Relaxed structures: C2/m NbSb2(20-1) on Fm-3m TiN(100)

3 cells of NbSb2(20-1) on 9 of TiN(100), with [1-32] along [011]; the film is strained by +3.8% and −3.1% in the plane and +0.2% along its normal. The learned potential PET-MAD placed the film on the substrate, for up to three pairs of terminations. DFT then relaxed up to 6 Å on each side of the interface, with the rest of the substrate held and the rest of the film rigid, and the same atoms of each slab alone.

The interface (54 N, 18 Nb, 36 Sb and 54 Ti atoms), relaxed in r2SCAN+rVV10:
162
Lattice="-8.9787 0 0 -2.9929 -8.9787 0 0 0 40.32" pbc="T T F"
N -8.977 -5.986 6.884
N -5.984 -5.986 6.884
N -2.992 -5.986 6.884
N -8.977 -2.993 6.884
N -5.984 -2.993 6.884
N -2.992 -2.993 6.884
N -8.977 0 6.884
N -5.984 0 6.884
N -2.991 0 6.884
Ti -10.475 -7.485 7.067
Ti -7.482 -7.485 7.067
Ti -4.489 -7.485 7.067
Ti -7.482 -4.492 7.067
Ti -4.489 -4.492 7.067
Ti -1.496 -4.492 7.067
Ti -7.482 -1.499 7.067
Ti -4.489 -1.499 7.067
Ti -1.496 -1.499 7.067
N -10.475 -7.484 9.048
N -7.482 -7.484 9.048
N -4.49 -7.484 9.048
N -7.482 -4.491 9.048
N -4.49 -4.491 9.048
N -1.497 -4.491 9.048
N -7.483 -1.498 9.048
N -4.49 -1.498 9.048
N -1.497 -1.498 9.048
Ti -8.981 -5.988 9.068
Ti -5.988 -5.988 9.068
Ti -2.995 -5.988 9.068
Ti -8.981 -2.995 9.068
Ti -5.988 -2.995 9.068
Ti -2.995 -2.995 9.068
Ti -5.988 -0.002 9.068
Ti -2.995 -0.002 9.068
Ti -0.002 -0.002 9.068
Ti -10.478 -7.482 11.148
Ti -7.485 -7.482 11.148
Ti -4.492 -7.482 11.148
Ti -7.485 -4.49 11.148
Ti -4.492 -4.49 11.148
Ti -1.499 -4.49 11.148
Ti -7.485 -1.497 11.148
Ti -4.492 -1.497 11.148
Ti -1.499 -1.497 11.148
N -8.979 -5.987 11.177
N -5.986 -5.987 11.177
N -2.993 -5.987 11.177
N -8.979 -2.994 11.177
N -5.986 -2.994 11.177
N -2.993 -2.994 11.177
N -5.986 -0.001 11.177
N -2.993 -0.001 11.177
N -0.001 -0.001 11.177
N -10.477 -7.485 13.249
N -7.483 -7.484 13.25
N -4.489 -7.484 13.25
N -7.482 -4.491 13.25
Ti -8.979 -5.985 13.301
Ti -5.985 -5.988 13.288
Ti -2.994 -5.987 13.293
N -4.491 -4.491 13.254
N -1.499 -4.493 13.253
Ti -8.98 -2.996 13.295
Ti -5.99 -2.998 13.299
Ti -2.998 -2.996 13.291
N -7.485 -1.5 13.251
N -4.494 -1.5 13.25
N -1.5 -1.499 13.252
Ti -5.99 -0.002 13.288
Ti -2.994 -0.002 13.3
Ti -0.004 -0.008 13.292
Ti -10.485 -7.492 15.377
Ti -7.484 -7.488 15.376
Ti -4.483 -7.481 15.377
N -8.984 -5.991 15.419
N -5.983 -5.993 15.41
N -2.991 -5.989 15.414
Ti -7.486 -4.504 15.378
Ti -4.484 -4.505 15.384
Ti -1.512 -4.48 15.384
N -8.978 -3 15.421
N -5.991 -3 15.428
N -3.003 -2.996 15.416
Ti -7.485 -1.49 15.374
Ti -4.49 -1.496 15.381
Ti -1.499 -1.511 15.383
N -5.989 -0.004 15.394
N -2.994 -0.005 15.423
N -0.007 -0.009 15.412
Ti -5.989 -8.974 17.436
Ti -8.968 -5.994 17.43
N -10.481 -7.502 17.465
N -7.479 -7.487 17.471
N -4.478 -7.491 17.471
Ti -5.972 -5.999 17.478
Ti -2.968 -6.003 17.484
N -10.466 -4.478 17.468
N -7.482 -4.521 17.457
N -4.493 -4.514 17.48
Ti -8.976 -2.995 17.462
Ti -6.007 -3.007 17.452
Ti -3.021 -2.987 17.487
N -7.486 -1.497 17.476
N -4.511 -1.486 17.45
N -1.518 -1.514 17.482
Ti -6.001 -0.008 17.468
Ti -0.015 -0.016 17.473
Sb -8.889 -8.745 20.305
Sb -2.009 -5.812 20.289
Sb -3.867 -2.748 20.303
Sb -5.676 -6.322 20.416
Sb -7.631 -3.35 20.383
Sb -0.61 -0.305 20.373
Nb -8.333 -6.059 21.299
Nb -1.273 -3.068 21.299
Nb -3.264 -0.045 21.313
Nb -5.701 -1.858 22.324
Nb -10.701 -7.846 22.366
Nb -3.73 -4.835 22.355
Sb -6.442 -4.6 22.93
Sb -8.417 -1.613 22.929
Sb -4.426 -7.582 22.953
Sb -8.005 -8.105 23.366
Sb -10.017 -5.107 23.364
Sb -3.011 -2.107 23.36
Sb -10.562 -7.683 25.323
Sb -3.579 -4.69 25.323
Sb -5.574 -1.697 25.323
Sb -5.131 -8.175 25.648
Sb -7.126 -5.182 25.648
Sb -9.121 -2.189 25.648
Nb -7.856 -7.929 26.287
Nb -9.851 -4.936 26.287
Nb -2.868 -1.943 26.287
Nb -3.291 -6.736 27.43
Nb -5.286 -3.743 27.43
Nb -7.281 -0.75 27.43
Sb -6.011 -6.498 28.072
Sb -8.006 -3.506 28.072
Sb -1.023 -0.513 28.072
Sb -9.563 -6.982 28.396
Sb -2.58 -3.989 28.396
Sb -4.575 -0.996 28.396
Sb -3.147 -6.6 30.351
Sb -5.142 -3.607 30.351
Sb -7.137 -0.615 30.351
Sb -6.708 -7.116 30.754
Sb -8.704 -4.123 30.754
Sb -1.72 -1.131 30.754
Nb -9.435 -6.852 31.319
Nb -2.452 -3.859 31.319
Nb -4.447 -0.866 31.319
Nb -11.838 -8.651 32.368
Nb -4.855 -5.658 32.368
Nb -6.85 -2.665 32.368
Sb -5.57 -8.42 33.222
Sb -7.565 -5.427 33.222
Sb -9.56 -2.434 33.222
Sb -9.221 -8.935 33.477
Sb -2.238 -5.942 33.477
Sb -4.233 -2.95 33.477

The strained slab of C2/m NbSb2(20-1) alone (18 Nb and 36 Sb atoms), relaxed in r2SCAN+rVV10:
54
Lattice="-8.9787 0 0 -2.9929 -8.9787 0 0 0 26.88" pbc="T T F"
Sb -8.933 -8.823 6.88
Sb -1.95 -5.83 6.881
Sb -3.945 -2.837 6.881
Sb -5.61 -6.4 7.005
Sb -7.605 -3.407 7.005
Sb -0.621 -0.414 7.005
Nb -8.298 -6.127 7.864
Nb -1.314 -3.134 7.864
Nb -3.309 -0.141 7.864
Nb -10.707 -7.905 8.946
Nb -3.724 -4.912 8.946
Nb -5.719 -1.919 8.946
Sb -4.446 -7.667 9.47
Sb -6.441 -4.674 9.47
Sb -8.436 -1.681 9.47
Sb -8.016 -8.174 9.928
Sb -10.011 -5.181 9.929
Sb -3.028 -2.188 9.928
Sb -10.577 -7.76 11.904
Sb -3.594 -4.767 11.904
Sb -5.589 -1.774 11.904
Sb -5.146 -8.252 12.229
Sb -7.141 -5.259 12.229
Sb -9.137 -2.266 12.229
Nb -7.871 -8.005 12.868
Nb -9.867 -5.012 12.868
Nb -2.883 -2.02 12.868
Nb -3.306 -6.813 14.011
Nb -5.301 -3.82 14.011
Nb -7.296 -0.827 14.011
Sb -6.026 -6.575 14.652
Sb -8.021 -3.582 14.652
Sb -1.038 -0.589 14.652
Sb -9.578 -7.059 14.976
Sb -2.595 -4.066 14.976
Sb -4.59 -1.073 14.976
Sb -3.162 -6.677 16.931
Sb -5.157 -3.684 16.931
Sb -7.152 -0.691 16.931
Sb -6.723 -7.193 17.334
Sb -8.719 -4.2 17.334
Sb -1.735 -1.207 17.334
Nb -9.45 -6.929 17.9
Nb -2.467 -3.936 17.9
Nb -4.462 -0.943 17.9
Nb -11.854 -8.727 18.948
Nb -4.87 -5.734 18.948
Nb -6.865 -2.742 18.948
Sb -5.585 -8.496 19.802
Sb -7.58 -5.504 19.802
Sb -9.576 -2.511 19.802
Sb -2.253 -6.019 20.057
Sb -4.248 -3.026 20.057
Sb -6.243 -0.033 20.057
